Relaxed structures: amorphous SiO2/HfO2 with an oxide layer of 75% U and 25% Sr

Each slab has the added oxide between SiO2 below and HfO2 above. Learned potentials melted, quenched and relaxed it. DFT then relaxed only its middle, for up to 12 steps.

A slab (Hf24O116Si24Sr2U6), relaxed in r2SCAN:
172
Lattice="10.5 0 0 0 10.5 0 0 0 30" pbc="T T F"
O 1.223 1.496 5.283
O 0.797 4.043 5.276
O 8.543 4.627 5.252
O 10.306 6.548 5.274
O 5.775 4.204 5.513
O 3.434 2.932 5.568
O 0.224 9.252 5.612
Si 10.056 5 5.757
Si 1.808 2.898 5.892
Si 1.114 0.074 6.065
Si 7.151 4.893 6.076
O 6.842 6.506 6.108
O 2.092 7.518 6.104
O 2.669 10.062 6.118
Si 0.482 7.724 6.156
O 4.549 8.046 6.414
Si 4.738 3.371 6.47
Si 3.081 8.616 6.752
Si 5.918 7.465 7.045
O 5.706 2.26 7.241
O 0.391 0.531 7.433
O 10.038 4.964 7.388
O 1.788 3.089 7.53
O 7.397 4.171 7.523
O 6.677 8.809 7.527
O 8.363 1.619 7.618
O 4.088 4.281 7.667
O 0.072 7.45 7.732
Si 7.131 2.637 8.008
Si 9.507 0.617 8.24
O 5.611 6.534 8.338
O 2.691 8.867 8.317
O 8.942 9.605 8.345
Si 2.647 4.184 8.402
O 1.87 5.605 8.392
Si 0.286 5.98 8.412
Si 7.537 9.067 8.873
O 6.932 2.758 9.629
O 7.548 7.693 9.649
O 9.844 1.214 9.667
O 4.167 10.224 9.702
Si 6.406 6.543 9.839
O 6.83 10.2 9.781
O 2.955 3.769 9.913
O 10.259 5.749 9.906
Si 2.868 9.271 9.864
O 1.683 10.068 10.642
Si 5.452 10.307 10.644
O 7.485 5.614 10.732
O 3.13 8.018 10.835
O 5.261 6.681 10.94
Si 9.499 1.738 11.117
O 9.781 3.317 11.054
Si 6.662 2.32 11.175
Si 10.377 4.801 11.194
O 5.439 1.286 11.252
O 2.037 1.966 11.414
Si 2.547 3.484 11.445
O 8.007 1.539 11.679
O 5.35 9.144 11.738
O 1.356 4.573 11.802
Si 4.412 7.766 11.824
Si 1.497 0.542 11.936
O 10.335 0.719 12.071
Si 8.1 6.332 12.102
O 6.257 3.404 12.294
O 8.372 7.925 12.256
O 9.547 5.542 12.369
O 3.703 3.746 12.5
O 4.167 7.496 13.338
O 1.955 0.129 13.414
Si 4.99 3.254 13.354
O 7.176 5.963 13.367
U 8.823 9.612 13.589
O 0.927 2.539 13.77
O 7.071 10.02 13.813
O 0.013 8.859 13.912
O 4.766 1.806 14.037
U 0.187 4.195 14.448
O 8.68 3.48 14.516
O 5.3 4.184 14.653
O 1.679 5.057 14.818
O 9.481 0.742 14.87
Sr 5.372 8.537 15.039
Hf 1.095 0.916 15.096
U 7.283 5.028 15.192
O 9.63 5.841 15.275
O 8.612 8.492 15.541
O 2.76 1.611 15.973
O 6.429 6.49 15.961
O 6.663 2.225 16.077
O 0.212 2.736 16.135
U 10.339 7.926 16.137
U 4.703 1.902 16.217
Hf 8.701 2.178 16.476
O 0.9 9.958 16.537
O 1.294 7.078 16.699
O 4.82 10.415 16.712
O 8.009 4.323 16.893
O 8.28 0.286 17.086
O 4.105 3.5 17.375
Sr 1.393 4.502 17.832
O 9.756 8.303 18.165
O 9.247 2.72 18.353
O 6.449 8.643 18.512
O 3.077 8.672 18.498
O 3.012 0.742 18.643
O 9.861 5.641 18.652
O 3.212 5.833 18.673
O 6.509 5.879 18.744
Hf 1.425 9.89 18.689
O 6.39 0.67 18.793
O 6.482 3.368 18.786
U 8.179 9.827 18.791
O 10.074 0.327 18.914
Hf 4.701 9.877 18.912
Hf 4.844 4.675 18.966
Hf 8.178 4.528 19.058
O 1.239 2.989 19.773
O 1.131 8.371 20.009
Hf 10.073 7.01 20.124
Hf 2.947 7.201 20.099
Hf 9.988 1.957 20.171
Hf 6.439 7.255 20.21
Hf 2.873 1.93 20.274
Hf 6.449 2.029 20.262
O 4.495 3.156 20.275
O 8.271 8.447 20.307
O 4.729 8.394 20.357
O 8.186 0.649 20.617
O 8.308 3.185 20.598
O 1.304 0.562 20.668
O 4.69 0.599 20.654
O 4.8 5.885 20.693
O 8.226 5.922 20.671
O 1.243 5.963 20.682
O 2.979 1.774 22.317
O 6.484 1.774 22.317
O 9.973 1.778 22.322
O 2.989 7.029 22.322
O 6.483 7.027 22.326
O 9.982 7.03 22.331
O 2.983 4.501 22.508
O 6.482 4.499 22.517
O 9.98 4.503 22.52
O 2.979 9.749 22.516
O 6.483 9.746 22.518
O 9.978 9.749 22.523
Hf 1.229 0.366 22.805
Hf 4.731 0.363 22.799
Hf 8.229 0.366 22.806
Hf 1.234 5.62 22.806
Hf 4.733 5.618 22.805
Hf 8.23 5.619 22.812
Hf 2.981 3.031 23.898
Hf 6.48 3.026 23.903
Hf 9.979 3.031 23.906
Hf 2.982 8.28 23.909
Hf 6.481 8.279 23.913
Hf 9.98 8.282 23.916
O 1.229 1.739 24.273
O 4.732 1.735 24.268
O 8.227 1.736 24.279
O 1.234 4.179 24.328
O 4.728 4.177 24.329
O 8.228 4.178 24.336
O 1.239 6.988 24.281
O 4.732 6.985 24.282
O 8.23 6.987 24.288
O 1.23 9.431 24.336
O 4.73 9.428 24.332
O 8.228 9.43 24.34

A slab (Hf24O116Si24Sr2U6), relaxed in r2SCAN:
172
Lattice="10.5 0 0 0 10.5 0 0 0 30" pbc="T T F"
O 4.267 8.167 5.228
O 5.078 5.465 5.282
O 4.216 2.88 5.357
O 3.462 0.288 5.471
O 9.48 2.924 5.668
O 6.843 3.628 5.721
O 1.594 2.156 5.75
Si 5.203 6.975 5.907
O 1.657 8.867 5.867
Si 3.172 1.799 6.028
Si 5.261 3.991 5.982
O 6.788 7.422 6.01
Si 3.259 9.254 5.979
O 10.28 0.239 6.104
O 8.656 5.58 6.191
O 9.494 8.159 6.24
Si 0.085 1.847 6.3
Si 8.335 3.964 6.295
Si 0.212 9.227 6.591
Si 8.275 7.118 6.671
O 4.516 6.729 7.347
O 3.715 9.208 7.549
O 3.427 1.845 7.639
O 4.916 3.97 7.594
O 0.013 2.103 7.901
O 8.313 3.641 7.876
O 0.502 9.185 8.209
O 8.092 7.309 8.292
Si 3.869 7.798 8.347
Si 4.4 2.756 8.567
Si 9.313 2.744 8.769
O 2.362 7.375 8.775
O 5.733 1.923 8.962
Si 0.968 8.013 9.29
O 8.353 1.558 9.382
O 10.361 6.824 9.366
O 4.881 8.093 9.574
Si 8.793 7.106 9.721
O 3.654 3.377 9.842
O 10.077 3.768 9.756
Si 6.84 1.337 9.971
O 6.349 10.318 10.208
O 8.041 5.924 10.569
O 8.786 8.464 10.611
Si 5.514 9.016 10.748
O 1.185 8.496 10.838
O 3.314 1.226 11.264
Si 3.159 2.828 11.274
Si 0.075 3.628 11.268
O 6.9 2.135 11.407
O 1.588 3.132 11.447
O 6.582 8.198 11.607
O 4.247 9.381 11.701
O 9.536 2.526 11.856
O 10.498 4.997 12.136
Si 7.435 5.822 12.081
O 5.811 5.732 12.232
Si 8.169 8.559 12.153
Si 3.374 0.049 12.37
Si 8.031 2.743 12.391
Si 0.899 8.794 12.401
O 4.037 3.471 12.471
O 7.787 4.317 12.689
O 9.84 8.9 12.8
O 1.856 10.058 12.751
O 8.186 7.026 12.947
O 7.607 9.861 13.085
O 2.524 5.187 13.509
O 1.417 7.638 13.547
O 4.057 0.584 13.716
O 8.025 1.956 13.816
U 4.935 4.75 13.874
U 0.805 5.097 14.092
O 0.345 2.752 14.184
Si 7.818 0.414 14.286
O 5.634 2.905 14.576
O 9.635 5.256 14.892
O 6.339 5.538 14.869
Si 2.07 7.764 15.095
O 3.668 7.586 15.207
Sr 9.21 7.87 15.153
O 9.018 10.456 15.265
O 6.575 0.506 15.396
Hf 4.669 1.348 15.394
O 3.992 4.538 15.691
O 1.24 6.542 15.815
O 1.478 9.1 15.782
U 0.51 2.053 15.905
O 2.501 1.257 15.971
O 1.528 3.955 16.043
Sr 7.494 3.729 16.305
O 6.744 8.533 16.321
O 4.287 9.991 16.533
U 4.957 8.095 16.941
O 9.954 3.513 17.108
O 8.537 1.673 17.155
O 4.945 2.484 17.181
Hf 7.775 10.421 17.185
O 9.337 9.035 17.278
Hf 2.252 10.117 17.333
O 5.255 6.211 17.397
O 0.625 1.139 17.617
Hf 0.651 5.116 17.588
Hf 4.124 4.432 17.677
O 9.866 6.604 17.884
O 3.168 8.221 17.963
O 2.516 5.615 18.297
O 6.195 0.31 18.536
O 2.959 3.1 18.778
O 3.243 0.354 18.947
O 8.047 3.559 18.853
O 7.589 7.718 18.867
Hf 9.54 2.256 18.973
Hf 4.657 1.812 19.116
U 9.579 8.302 19.085
O 0.984 9.494 19.07
O 8.722 0.033 19.152
O 5.371 3.923 19.294
O 0.348 4.051 19.356
O 4.722 6.905 19.932
O 0.868 7.024 20.037
U 2.768 7.064 20.012
O 0.662 1.694 20.321
Hf 1.97 0.18 20.527
Hf 7.121 0.185 20.473
Hf 1.905 3.43 20.457
Hf 7.005 3.626 20.486
Hf 6.679 7.286 20.6
O 5.898 1.778 20.688
O 8.435 1.999 20.898
O 7.713 5.473 20.938
O 6.029 9.097 20.858
O 3.191 1.83 21.008
O 2.944 5.185 20.993
O 8.688 8.636 20.966
O 3.006 8.91 21.016
O 1.937 7.118 22.65
O 7.187 7.114 22.65
O 1.937 0.119 22.651
O 7.187 0.116 22.651
O 1.937 3.616 22.652
O 7.184 3.618 22.652
O 4.466 7.118 22.849
O 9.715 7.115 22.848
O 4.465 0.118 22.852
O 9.717 0.115 22.851
O 4.465 3.62 22.851
O 9.715 3.612 22.852
Hf 3.354 1.869 23.135
Hf 8.604 1.863 23.136
Hf 3.353 5.369 23.136
Hf 8.604 5.364 23.135
Hf 3.354 8.867 23.136
Hf 8.605 8.866 23.135
Hf 0.693 0.113 24.238
Hf 5.94 0.116 24.238
Hf 0.691 3.612 24.238
Hf 5.939 3.618 24.239
Hf 0.69 7.114 24.237
Hf 5.942 7.116 24.237
O 1.988 1.865 24.608
O 7.235 1.865 24.607
O 1.988 5.367 24.609
O 7.239 5.369 24.61
O 1.988 8.865 24.608
O 7.237 8.869 24.607
O 4.794 1.87 24.664
O 10.047 1.863 24.663
O 4.797 5.37 24.662
O 10.048 5.364 24.66
O 4.796 8.866 24.662
O 10.047 8.864 24.662

A slab (Hf24O116Si24Sr2U6), relaxed in r2SCAN:
172
Lattice="10.5 0 0 0 10.5 0 0 0 30" pbc="T T F"
O 6.141 0.869 5.11
O 4.824 8.987 5.231
O 6.362 3.542 5.336
O 5.346 5.989 5.288
O 8.602 1.873 5.397
O 3.577 0.885 5.73
Si 7.016 2.098 5.737
Si 4.957 0.007 5.838
O 0.947 1.643 5.871
O 10.083 3.88 5.859
O 9.335 6.486 5.921
Si 5.143 7.518 5.898
O 1.465 5.712 5.964
Si 9.977 2.309 6.205
Si 5.979 4.816 6.266
Si 10.425 5.354 6.416
O 6.708 7.78 6.378
O 1.809 9.721 6.522
Si 2.174 0.802 6.551
Si 7.979 6.825 6.796
O 3.753 7.246 6.761
O 7.331 5.355 6.985
Si 2.366 6.455 7.115
O 6.782 2.084 7.349
O 5.356 10.391 7.435
O 5.014 4.557 7.547
O 1.222 7.476 7.66
O 9.706 1.882 7.752
Si 1.21 9.049 7.87
O 10.347 5.186 8.031
O 2.41 1.189 8.147
O 8.545 7.534 8.116
O 10.334 9.829 8.145
Si 6.513 0.741 8.206
O 2.702 5.34 8.242
O 7.905 10.429 8.225
Si 9.359 0.531 8.586
Si 4.13 4.897 8.863
O 2.096 9.413 9.212
Si 2.458 0.452 9.614
Si 10.47 5.034 9.598
O 6.169 1.158 9.699
O 4.567 6.259 9.657
Si 8.398 7.136 9.718
O 4.032 3.731 9.971
O 9.407 1.024 10.11
O 0.07 3.512 10.11
O 9.064 5.674 10.148
O 1.139 6.006 10.15
O 6.9 6.939 10.225
O 3.833 0.425 10.453
O 1.429 1.269 10.566
O 9.115 8.277 10.6
Si 0.018 2.021 10.791
Si 5.266 0.908 11.009
Si 5.506 6.555 10.951
Si 4.553 3.764 11.537
O 5.568 5.056 11.689
Si 1.435 6.482 11.658
O 5.246 2.331 11.778
O 5.146 7.798 11.915
O 0.845 7.942 11.92
O 6.025 10.335 11.962
Si 9.746 8.23 12.118
O 9.934 2.211 12.261
O 2.933 6.325 12.278
O 0.9 5.157 12.547
O 3.333 3.803 12.601
Sr 8.863 4.493 12.705
O 9.58 9.71 12.748
Si 5.709 8.984 12.938
O 9.223 6.991 13.001
Si 2.436 5.012 13.207
U 8.452 0.831 13.337
O 7.596 2.46 13.418
O 7.13 8.507 13.496
O 4.707 9.491 14.074
O 7.1 5.705 14.324
O 10.003 1.101 14.721
O 2.414 5.171 14.769
O 2.191 0.448 14.901
O 9.839 4.785 14.891
O 7.526 0.307 14.971
U 8.105 7.069 14.996
O 9.111 8.503 15.64
Hf 3.909 10.143 15.858
U 0.755 0.727 16.219
Sr 4.196 6.476 16.23
O 6.662 7.974 16.184
O 0.941 2.794 16.272
U 0.58 4.835 16.347
O 3.181 8.539 16.251
Hf 7.473 9.733 16.766
O 5.669 0.065 17.073
O 9.394 0.278 17.193
O 5.952 5.091 17.177
O 9.587 5.89 17.151
O 2.444 0.517 17.325
O 2.162 5.45 17.304
O 5.249 7.278 18.609
O 7.621 9.511 18.785
O 0.497 4.264 18.881
O 2.919 7.419 18.919
O 0.56 1.583 19.035
O 7.791 4.208 18.994
U 6.074 5.479 19.03
O 4.042 9.773 19.035
O 7.58 1.496 19.135
O 7.822 6.832 19.065
O 0.638 9.616 19.116
O 4.135 1.761 19.169
Hf 9.377 0.28 19.347
Hf 5.771 0.435 19.322
O 4.029 4.721 19.252
O 0.484 6.804 19.26
Hf 2.303 0.346 19.439
Hf 2.124 5.512 19.416
Hf 9.383 5.536 19.415
U 4.066 8.117 20.302
Hf 0.549 2.901 20.602
Hf 7.647 2.882 20.621
Hf 7.611 8.143 20.59
Hf 0.578 8.213 20.642
Hf 4.091 3.075 20.654
O 5.935 4.021 20.742
O 5.867 9.335 20.685
O 2.227 4.036 20.839
O 9.277 9.314 20.78
O 9.389 4.07 20.901
O 2.387 9.332 20.902
O 9.372 1.512 21.043
O 5.926 6.726 21.006
O 2.297 1.549 21.072
O 5.854 1.535 21.08
O 2.325 6.721 21.135
O 9.296 6.795 21.114
O 0.594 2.671 22.745
O 4.088 2.673 22.744
O 7.596 2.67 22.742
O 0.593 7.92 22.741
O 4.088 7.922 22.74
O 7.596 7.92 22.738
O 0.597 0.144 22.935
O 4.096 0.147 22.934
O 7.597 0.145 22.936
O 0.599 5.392 22.936
O 4.096 5.396 22.935
O 7.598 5.394 22.93
Hf 2.346 1.264 23.228
Hf 5.847 1.262 23.227
Hf 9.348 1.262 23.228
Hf 2.346 6.513 23.227
Hf 5.848 6.512 23.222
Hf 9.348 6.511 23.223
Hf 0.597 3.927 24.329
Hf 4.096 3.93 24.327
Hf 7.598 3.928 24.323
Hf 0.596 9.175 24.325
Hf 4.095 9.179 24.325
Hf 7.597 9.175 24.323
O 2.345 2.637 24.7
O 5.845 2.638 24.695
O 9.347 2.635 24.698
O 2.344 7.886 24.696
O 5.846 7.886 24.69
O 9.346 7.883 24.693
O 2.349 5.079 24.756
O 5.849 5.078 24.75
O 9.345 5.077 24.752
O 2.347 10.328 24.754
O 5.846 10.326 24.753
O 9.347 10.325 24.755

A slab (Hf24O116Si24Sr2U6), relaxed in r2SCAN:
172
Lattice="10.5 0 0 0 10.5 0 0 0 30" pbc="T T F"
O 1.266 4.502 5.06
O 9.204 5.132 5.237
O 0.423 7.21 5.169
O 2.024 1.841 5.386
O 6.231 4.824 5.425
O 7.524 7.031 5.494
O 1.295 9.807 5.454
Si 0.225 5.643 5.625
O 9.134 9.117 5.609
O 6.347 9.361 5.575
O 3.734 3.728 5.769
Si 7.704 5.474 5.832
Si 2.143 3.384 5.889
Si 0.193 8.676 5.894
O 3.873 10.435 5.978
Si 2.305 0.413 6.119
Si 7.675 8.526 6.056
Si 4.957 4.532 6.454
Si 5.14 9.681 6.651
O 4.251 5.845 7.092
O 0.579 5.734 7.219
O 1.551 3.405 7.431
O 7.866 5.01 7.38
O 4.654 8.32 7.39
O 0.396 8.59 7.485
O 2.048 0.667 7.703
O 5.615 3.677 7.671
O 7.579 8.41 7.681
O 5.914 10.472 7.852
O 7.849 2.363 8.12
Si 7.139 3.821 8.2
Si 4.088 7.032 8.18
Si 1.022 4.642 8.343
O 2.556 7.418 8.53
Si 7.001 9.549 8.675
Si 1.189 8.236 8.834
O 8.141 0.043 9.245
Si 2.292 0.434 9.298
O 10.214 4.701 9.339
O 2.208 4.888 9.439
O 4.871 6.424 9.446
O 3.899 0.41 9.548
Si 7.779 1.582 9.595
O 0.071 7.399 9.617
O 1.603 9.529 9.675
O 7.078 4.279 9.753
O 6.357 8.771 9.931
O 6.208 1.706 10.041
Si 10.121 6.039 10.321
O 1.706 1.478 10.385
Si 4.854 1.12 10.655
O 8.705 2.075 10.83
O 8.592 6.177 10.784
Si 4.691 6.382 11.041
Si 2.05 4.982 11.078
Si 7.473 5.058 11.087
Si 5.724 8.889 11.404
O 3.976 2.182 11.476
O 0.749 5.858 11.475
O 4.441 7.908 11.493
O 3.471 5.532 11.597
O 6.121 5.824 11.67
O 5.316 10.43 11.677
Si 2.355 2.111 11.764
O 1.783 3.603 11.8
O 7.989 4.115 12.286
Si 8.491 2.533 12.418
O 6.648 8.516 12.643
O 7.204 1.763 13.015
O 2.019 1.501 13.193
O 9.769 2.366 13.374
O 8.466 6.757 13.581
U 6.483 0.037 14.038
U 6.793 6.639 14.096
O 4.799 0.556 14.215
O 8.224 9.948 14.236
O 0.297 10.156 14.4
O 5.184 5.949 14.541
Hf 0.665 1.602 14.662
O 6.109 8.492 15.138
O 9.667 7.594 15.653
O 9.296 4.624 16.037
U 9.789 9.508 15.967
O 9.515 1.024 16.116
O 1.505 8.672 16.089
O 6.597 0.36 16.316
O 2.004 0.771 16.305
O 7.271 6.25 16.291
O 0.71 2.887 16.359
O 2.765 4.48 16.952
Sr 5.248 4.994 17.066
O 4.292 9.493 17.06
O 4.448 2.506 17.174
O 7.329 3.046 17.184
U 9.175 6.111 17.198
U 6.195 8.998 17.169
Hf 9.333 2.805 17.315
O 0.731 6.304 17.341
O 8.206 8.764 17.354
Hf 2.45 2.473 17.46
O 3.397 6.948 17.537
Si 2.237 5.818 17.642
U 2.238 9.498 17.619
Hf 6.061 1.734 17.898
O 0.219 9.578 18.036
O 5.784 7.397 18.385
O 9.477 4.45 18.606
O 2.757 0.705 18.822
O 6.134 10.336 18.834
O 9.28 1.675 18.936
O 2.304 5.668 19.271
O 8.793 6.77 19.257
O 2.022 3.017 19.358
O 2.436 8.538 19.538
O 5.582 5.29 19.66
Hf 3.86 7.129 19.694
O 5.818 2.26 19.781
Hf 6.936 7.272 20.143
Hf 2.541 1.493 20.672
Hf 9.316 5.066 20.686
O 5.194 8.318 20.674
Sr 10.271 8.785 20.709
O 7.72 8.926 20.688
Hf 9.279 1.973 20.858
O 7.929 3.528 20.895
Hf 2.096 4.585 20.924
Hf 6.026 10.229 20.895
O 0.163 3.547 21.02
Hf 5.746 3.842 20.958
O 3.694 3.246 21.206
O 0.614 0.867 21.278
O 0.488 6.094 21.337
O 4.171 0.578 21.367
O 7.621 0.897 21.445
O 3.668 6.012 21.363
O 7.615 5.996 21.46
O 2.31 4.7 23.036
O 5.814 4.691 23.039
O 9.31 4.695 23.036
O 2.305 9.946 23.035
O 5.812 9.942 23.041
O 9.302 9.945 23.039
O 2.311 1.97 23.237
O 5.811 1.967 23.244
O 9.309 1.97 23.24
O 2.309 7.222 23.221
O 5.808 7.216 23.229
O 9.306 7.22 23.226
Hf 0.558 0.856 23.525
Hf 4.059 0.856 23.531
Hf 7.559 0.853 23.532
Hf 0.557 6.105 23.514
Hf 4.056 6.103 23.519
Hf 7.558 6.101 23.519
Hf 2.311 3.442 24.622
Hf 5.812 3.438 24.626
Hf 9.312 3.441 24.624
Hf 2.307 8.686 24.615
Hf 5.809 8.683 24.619
Hf 9.307 8.684 24.618
O 0.56 4.731 24.987
O 4.058 4.729 24.991
O 7.562 4.728 24.994
O 0.558 7.535 25.041
O 4.055 7.534 25.045
O 7.557 7.532 25.046
O 0.553 9.975 24.99
O 4.053 9.974 24.993
O 7.556 9.972 24.999
O 0.562 2.29 25.052
O 4.06 2.29 25.058
O 7.562 2.288 25.06

A slab (Hf24O116Si24Sr2U6), relaxed in r2SCAN:
172
Lattice="10.5 0 0 0 10.5 0 0 0 30" pbc="T T F"
O 4.432 2.27 5.202
O 1.666 3.479 5.319
O 6.175 0.134 5.487
O 9.395 3.806 5.546
O 7.003 2.709 5.62
Si 5.783 1.675 5.929
Si 3.135 2.977 5.935
O 8.606 9.774 5.871
O 6.801 7.912 6.144
O 7.207 5.324 6.162
O 0.163 8.031 6.194
Si 0.353 3.848 6.27
Si 7.929 3.869 6.273
Si 7.053 9.508 6.314
O 0.58 0.2 6.427
O 3.737 4.37 6.5
O 2.503 6.864 6.647
Si 10.016 9.482 6.61
O 2.725 1.775 6.94
O 0.433 5.36 6.887
Si 6.63 6.561 7.049
Si 0.928 6.899 7.1
Si 3.577 5.791 7.246
O 5.041 6.431 7.338
Si 1.262 1.297 7.43
O 0.365 2.667 7.417
O 5.627 1.62 7.564
O 8.175 3.65 7.859
O 6.676 9.743 7.886
O 9.646 9.429 8.179
O 7.392 6.573 8.493
Si 6.426 0.661 8.621
O 2.892 5.455 8.677
O 0.65 7.372 8.655
O 1.536 0.612 8.859
O 7.923 1.244 8.884
Si 8.685 2.606 9.146
Si 10.184 8.516 9.371
O 10.087 1.911 9.662
O 5.676 0.52 10.046
Si 7.733 6.821 10.023
O 8.917 7.887 10.089
Si 0.569 0.715 10.161
Si 2.813 6.126 10.185
O 3.491 7.628 10.215
O 0.274 9.611 10.405
O 8.21 3.151 10.572
O 4.078 2.48 10.744
O 6.268 7.127 10.664
O 8.325 5.622 10.906
O 1.405 6.343 11.021
O 3.4 10.238 10.99
Si 4.518 0.939 11.107
O 3.625 5.092 11.113
O 6.063 4.263 11.251
Si 4.538 3.853 11.516
Si 7.658 4.293 11.531
Si 3.552 8.69 11.453
O 1.105 1.168 11.617
Si 6.176 7.589 12.202
O 7.644 8.313 12.335
O 4.982 8.706 12.257
Si 1.257 7.068 12.49
O 2.538 8.111 12.588
O 4.944 1.057 12.686
O 0.015 8.082 12.73
O 0.113 3.457 12.889
O 4.456 3.593 13.126
O 8.011 4.246 13.109
O 9.437 0.137 13.262
O 5.796 6.614 13.425
U 0.587 1.532 13.608
O 1.128 5.996 13.697
O 2.648 1.849 13.796
Si 4.244 2.083 13.781
U 8.882 8.77 13.863
U 9.869 4.72 14.377
O 9.126 6.703 14.444
O 6.728 8.959 14.574
Sr 6.081 4.597 14.909
U 5.002 8.282 15.021
O 0.878 0.278 15.099
O 4.97 2.193 15.205
O 10.411 2.737 15.184
O 7.565 0.809 15.32
O 4.216 10.088 15.389
O 3.395 7.557 15.574
O 8.381 4.283 15.803
O 9.357 9.088 15.762
O 3.442 4.535 16.093
Sr 0.948 7.398 16.053
O 0.356 4.946 16.232
O 5.93 6.658 16.366
O 2.622 1.821 16.723
U 7.85 0.072 16.92
Hf 4.445 0.99 16.884
Hf 0.991 0.756 17.129
O 6.07 9.059 17.064
O 9.485 1.477 17.221
Hf 9.514 3.604 17.365
O 1.639 9.371 17.403
O 6.339 1.518 17.628
U 2.667 4.207 17.698
Si 6.096 7.546 17.72
O 0.875 2.845 18.062
O 2.075 6.256 18.067
O 3.993 10.078 18.329
O 7.903 3.61 18.636
O 7.395 7.36 18.638
O 8.266 9.887 18.59
O 4.148 2.112 18.705
O 4.582 4.625 18.656
O 4.719 7.346 18.654
Hf 2.876 8.407 18.762
O 10.027 4.921 18.942
Hf 5.95 3.024 19.128
O 0.641 0.672 19.325
O 0.887 8.029 19.494
O 2.076 4.255 19.726
Hf 0.906 6.104 19.993
Hf 0.977 2.536 20.099
Hf 4.361 0.462 20.198
Hf 4.776 5.928 20.271
Hf 7.544 8.661 20.264
O 5.984 9.77 20.27
O 6.403 4.582 20.444
Hf 8.482 4.657 20.426
O 2.817 9.479 20.471
Hf 0.706 9.678 20.646
O 5.877 1.88 20.71
O 2.855 6.731 20.654
O 9.663 2.993 20.84
O 9.548 6.451 20.819
O 2.618 1.724 20.86
O 6.197 7.15 20.886
O 9.377 9.252 20.902
O 0.897 0.415 22.418
O 4.398 0.418 22.418
O 7.904 0.414 22.419
O 0.895 5.664 22.419
O 4.394 5.667 22.417
O 7.904 5.666 22.419
O 0.896 2.943 22.614
O 4.393 2.946 22.611
O 7.894 2.943 22.616
O 0.893 8.193 22.617
O 4.392 8.194 22.614
O 7.89 8.192 22.616
Hf 2.644 1.831 22.901
Hf 6.143 1.833 22.902
Hf 9.645 1.83 22.901
Hf 2.642 7.082 22.903
Hf 6.141 7.081 22.904
Hf 9.642 7.08 22.904
Hf 0.896 4.416 24.003
Hf 4.393 4.417 24.002
Hf 7.897 4.416 24.003
Hf 0.894 9.667 24.003
Hf 4.393 9.668 24.003
Hf 7.894 9.666 24.003
O 2.643 0.462 24.374
O 6.145 0.461 24.373
O 9.645 0.46 24.376
O 2.646 3.271 24.428
O 6.142 3.271 24.427
O 9.645 3.27 24.425
O 2.643 5.712 24.376
O 6.145 5.71 24.373
O 9.646 5.711 24.378
O 2.644 8.522 24.429
O 6.139 8.52 24.431
O 9.641 8.52 24.428
